Relaxed surfaces of TaOI2Br (Cm)

Miller indices refer to the conventional cell with roughly a = 14.4 Å, b = 3.8 Å, c = 12.6 Å, beta = 122.5°. A slab's termination, or an adsorbate's site, needn't be the most stable one. Unless it was free, the lattice is the bulk crystal's, which may come from another functional.

A (20-1) slab (4 Br, 8 I, 4 O and 4 Ta atoms), relaxed in r2SCAN+rVV10 with the first 6 atoms held:
20
Lattice="3.8462 0 0 -1.9231 10.7464 0 0 0 27.271" pbc="T T F"
I 1.923 6.521 11.428
I 1.923 10.435 11.994
Br 0 3.351 12.665
I 0 7.939 14.606
I 1.923 1.014 15.426
Br 1.923 4.693 16.061
I 1.923 7.319 7.408
I 0 0.352 8.281
Br 0 4.041 8.93
Ta 1.923 8.57 9.753
O 0 8.706 9.784
O 1.923 2.042 10.498
Ta 0 2.189 10.516
Ta 0 9.248 16.914
O 1.923 9.384 16.928
O 0 2.71 17.636
Ta 1.923 2.857 17.664
I 0 7.257 18.66
I 1.923 0.366 19.148
Br 1.923 4.021 19.81

A (40-1) slab (6 Br, 12 I, 6 O and 6 Ta atoms), relaxed in r2SCAN+rVV10 with the first 13 atoms held:
30
Lattice="3.8462 0 0 -1.9231 22.0164 0 0 0 29.0376" pbc="T T F"
Ta 0 1.941 12.188
I 1.923 21.116 12.777
I 1.923 11.092 12.961
Ta 1.923 8.228 13.549
O 0 8.359 13.623
I 0 17.907 14.436
I 1.923 5.745 14.462
Br 0 2.346 14.602
Br 1.923 14.365 14.757
O 0 11.972 15.612
Ta 1.923 12.104 15.681
I 1.923 9.263 16.27
I 0 21.255 16.454
I 1.923 19.721 7.414
I 0 0.933 9.478
Ta 1.923 20.084 10.048
O 0 20.194 10.128
I 1.923 7.792 10.927
I 1.923 17.576 10.913
Br 0 4.206 11.288
O 1.923 1.805 12.121
Ta 0 18.414 17.049
O 1.923 18.529 17.102
Br 1.923 2.577 18.115
Br 1.923 12.515 18.087
I 0 15.984 18.101
O 0 0.22 19.055
Ta 1.923 0.357 19.128
I 0 19.527 19.75
Br 1.923 0.822 21.518

A (30-2) slab (10 Br, 20 I, 10 O and 10 Ta atoms), relaxed in r2SCAN+rVV10 with the first 22 atoms held:
50
Lattice="3.8462 0 0 0 33.6801 0 0 0 28.2506" pbc="T T F"
Ta 1.923 8.297 11.882
O 0 8.447 11.878
Br 0 3.669 12.017
I 0 29.711 12.188
I 0 33.619 12.178
Br 1.923 14.314 13.55
I 1.923 10.592 13.672
O 1.923 2.067 13.988
Ta 0 2.215 13.978
I 1.923 6.648 13.951
Ta 0 31.476 14.165
O 1.923 31.626 14.161
Br 1.923 26.848 14.3
I 1.923 19.21 14.471
I 1.923 23.118 14.461
Br 0 3.813 15.833
I 0 0.091 15.955
I 0 29.827 16.234
O 0 25.246 16.271
Ta 1.923 25.394 16.262
Ta 1.923 20.975 16.449
O 0 21.125 16.445
I 0 17.23 7.473
Br 0 24.868 7.61
I 0 21.138 7.653
Ta 0 18.908 9.533
O 1.923 19.041 9.539
O 1.923 23.209 9.541
Ta 0 23.368 9.53
Br 1.923 14.209 9.752
I 1.923 6.579 9.856
I 1.923 10.458 9.902
I 0 21.145 11.402
Br 0 24.925 11.41
I 0 17.211 11.57
O 0 12.58 11.705
Ta 1.923 12.729 11.689
Br 0 16.318 16.515
I 0 12.546 16.77
I 0 8.641 16.877
Br 1.923 26.986 18.114
I 1.923 23.273 18.239
O 1.923 14.73 18.487
Ta 0 14.882 18.484
I 1.923 19.394 18.573
Ta 0 10.457 18.814
O 1.923 10.586 18.795
Br 0 16.484 20.325
I 0 12.804 20.523
I 0 8.95 20.999

A (40-3) slab (8 Br, 16 I, 8 O and 8 Ta atoms), relaxed in r2SCAN+rVV10 with the first 18 atoms held:
40
Lattice="3.8462 0 0 -1.9231 23.2912 0 0 0 29.7398" pbc="T T F"
I 1.923 19.157 11.671
I 1.923 6.604 12.385
Ta 0 2.196 12.847
O 1.923 2.049 12.871
O 0 21.256 13.447
Ta 1.923 21.107 13.466
Br 0 16.515 14.053
Br 0 3.967 14.536
I 0 12.819 14.579
I 0 0.276 15.022
I 0 8.93 14.973
I 1.923 19.669 15.686
Ta 0 15.26 16.148
O 1.923 15.114 16.172
O 1.923 11.03 16.749
Ta 0 10.88 16.768
Br 1.923 6.288 17.355
Br 0 17.032 17.837
Br 1.923 13.787 7.582
I 1.923 10.084 8.054
I 1.923 6.197 8.302
O 0 12.359 9.69
Ta 1.923 12.514 9.659
Ta 1.923 8.077 10.177
O 0 8.21 10.172
Br 0 3.478 10.773
I 1.923 23.052 11.28
Br 1.923 14.272 11.355
I 1.923 10.515 11.77
I 1.923 2.547 17.939
I 0 13.346 18.324
I 0 21.959 18.404
I 0 9.523 19.042
Ta 1.923 5.027 19.441
O 0 4.874 19.458
O 0 0.782 20.137
Ta 1.923 0.653 20.167
Br 1.923 6.799 21.12
I 1.923 3.146 21.66
I 0 22.64 22.479

A (100) slab (6 Br, 12 I, 6 O and 6 Ta atoms), relaxed in r2SCAN+rVV10 with the first 20 atoms held:
30
Lattice="3.8462 0 0 0 12.3574 0 0 0 35.5529" pbc="T T F"
Br 0 3.989 12.98
I 0 11.025 12.989
O 1.923 1.452 13.124
Ta 0 1.559 13.227
I 1.923 7.478 13.673
Br 0 1.265 15.657
Ta 1.923 7.205 16.309
O 0 7.309 16.418
I 1.923 4.565 16.484
I 1.923 10.118 16.555
Br 1.923 0.392 19.203
I 1.923 7.428 19.212
O 0 10.214 19.347
Ta 1.923 10.321 19.45
I 0 3.881 19.896
Br 1.923 10.026 21.88
Ta 0 3.609 22.533
O 1.923 3.713 22.641
I 0 0.969 22.707
I 0 6.522 22.778
I 0 11.207 7.452
Ta 0 10.806 10.081
I 0 8.156 10.2
O 1.923 10.887 10.188
I 0 1.36 10.341
I 0 3.871 25.434
Br 0 9.204 25.351
O 1.923 6.671 25.551
Ta 0 6.784 25.66
Br 0 6.541 28.083

A (001) slab (4 Br, 8 I, 4 O and 4 Ta atoms), relaxed in r2SCAN+rVV10 with the first 8 atoms held:
20
Lattice="3.8462 0 0 -1.9231 7.1874 0 0 0 34.0461" pbc="T T F"
O 1.923 5.649 13.554
Ta 0 5.607 13.698
I 0 3.188 14.782
I 0 7.079 15.897
Br 1.923 4.334 18.149
Br 0 0.827 19.168
Ta 1.923 5.763 20.129
O 0 5.727 20.273
Br 0 5.311 7.469
Br 1.923 1.819 8.459
Ta 0 6.765 9.422
O 1.923 6.726 9.583
I 0 4.362 11.067
I 1.923 0.817 12.057
I 1.923 3.363 21.764
I 1.923 6.998 22.761
O 0 4.648 24.276
Ta 1.923 4.604 24.403
I 1.923 2.169 25.455
I 1.923 6.054 26.628

A (10-1) slab (6 Br, 12 I, 6 O and 6 Ta atoms), relaxed in r2SCAN+rVV10 with the first 14 atoms held:
30
Lattice="3.8462 0 0 0 13.4753 0 0 0 32.8308" pbc="T T F"
I 0 0.725 12.368
Br 1.923 7.126 13.157
I 0 10.584 13.967
I 1.923 3.671 14.572
Ta 1.923 6.423 15.495
O 0 6.287 15.554
I 1.923 13.473 15.907
Br 1.923 8.554 16.699
O 0 2.468 17.114
Ta 1.923 2.328 17.169
I 1.923 5.094 18.075
Br 0 11.495 18.864
I 1.923 1.478 19.674
I 0 8.041 20.279
Br 0 2.832 7.496
I 0 12.84 8.892
Ta 0 2.127 9.827
O 1.923 1.984 9.893
I 0 9.129 10.125
Br 0 4.25 11.035
O 1.923 11.557 11.412
Ta 0 11.43 11.45
Ta 0 10.795 21.196
O 1.923 10.656 21.252
I 0 4.365 21.681
Br 0 12.929 22.389
O 1.923 6.845 22.831
Ta 0 6.723 22.892
I 0 9.492 23.783
I 0 6.006 25.451

A (20-3) slab (6 Br, 12 I, 6 O and 6 Ta atoms), relaxed in r2SCAN+rVV10 with the first 18 atoms held:
30
Lattice="3.8462 0 0 -1.9231 18.7351 0 0 0 31.0374" pbc="T T F"
I 1.923 1.607 12.241
O 0 4.328 12.638
Ta 1.923 4.211 12.733
I 1.923 7.122 12.753
I 0 10.6 13.955
Ta 0 13.501 13.996
O 1.923 13.39 14.094
Br 0 15.898 14.493
I 1.923 4.164 15.378
Br 0 0.624 15.659
I 0 7.507 16.345
O 1.923 10.228 16.743
Ta 0 10.111 16.838
I 0 13.022 16.858
Ta 0 0.666 18.101
I 1.923 16.5 18.06
O 1.923 0.555 18.199
Br 0 3.063 18.598
Br 1.923 7.614 7.461
I 1.923 4.734 9.857
Ta 1.923 7.647 9.895
O 0 7.529 10.002
Br 1.923 10.035 10.404
Br 0 13.456 11.56
I 0 10.062 19.493
I 1.923 13.437 20.503
O 0 16.145 20.858
I 0 0.216 20.962
Ta 1.923 16.048 20.952
I 1.923 16.132 23.608

A (201) slab (6 Br, 12 I, 6 O and 6 Ta atoms), relaxed in r2SCAN+rVV10 with the first 20 atoms held:
30
Lattice="3.8462 0 0 1.9231 17.1243 0 0 0 32.4532" pbc="T T F"
I 3.846 11.843 11.941
I 1.923 15.396 12.592
I 3.846 8.109 13.501
O 1.923 0.818 13.73
Ta 3.846 0.88 13.865
Ta 3.846 10.631 14.298
O 1.923 10.689 14.437
Br 3.846 3.233 14.518
I 3.846 13.256 15.585
Br 1.923 16.847 16.022
I 1.923 6.231 16.431
I 3.846 9.785 17.083
I 1.923 2.497 17.992
O 1.923 12.33 18.221
Ta 3.846 12.393 18.356
Ta 1.923 5.019 18.789
O 3.846 5.077 18.927
Br 3.846 14.745 19.008
I 1.923 7.644 20.076
Br 3.846 11.235 20.512
I 3.846 0.469 7.497
I 1.923 13.759 8.948
Ta 1.923 16.27 9.804
O 3.846 16.306 9.934
I 3.846 1.752 11.106
I 1.923 4.188 21.577
O 3.846 6.747 22.707
Ta 1.923 6.815 22.854
Br 1.923 9.17 23.474
Br 1.923 5.686 25.012

A (101) slab (8 Br, 16 I, 8 O and 8 Ta atoms), relaxed in r2SCAN+rVV10 with the first 24 atoms held:
40
Lattice="3.8462 0 0 0 23.1754 0 0 0 33.1461" pbc="T T F"
Ta 1.923 16.327 12.846
O 0 16.357 12.993
O 1.923 0.434 13.705
Ta 0 0.469 13.85
I 0 11.597 14.086
I 1.923 18.653 14.617
Br 0 2.651 14.946
I 0 7.631 14.894
I 1.923 14.957 15.414
Br 0 22.091 15.741
Ta 0 9.952 16.164
O 1.923 9.981 16.311
O 0 17.234 17.023
Ta 1.923 17.269 17.168
I 1.923 5.222 17.405
I 0 12.277 17.935
I 1.923 1.255 18.212
Br 1.923 19.451 18.264
I 0 8.581 18.732
Br 1.923 15.715 19.06
Ta 1.923 3.576 19.482
O 0 3.606 19.63
O 1.923 10.858 20.342
Ta 0 10.893 20.486
I 0 1.462 7.504
I 0 20.556 8.163
Ta 0 22.864 9.481
O 1.923 22.872 9.609
I 1.923 18.012 10.789
I 0 1.927 11.332
I 1.923 14.016 11.543
I 0 21.408 12.009
I 1.923 5.93 21.21
Br 0 13.084 21.556
I 1.923 2.248 22.064
Br 0 9.364 22.386
O 0 4.567 23.634
Ta 1.923 4.607 23.794
Br 1.923 6.804 24.842
Br 1.923 3.098 25.706
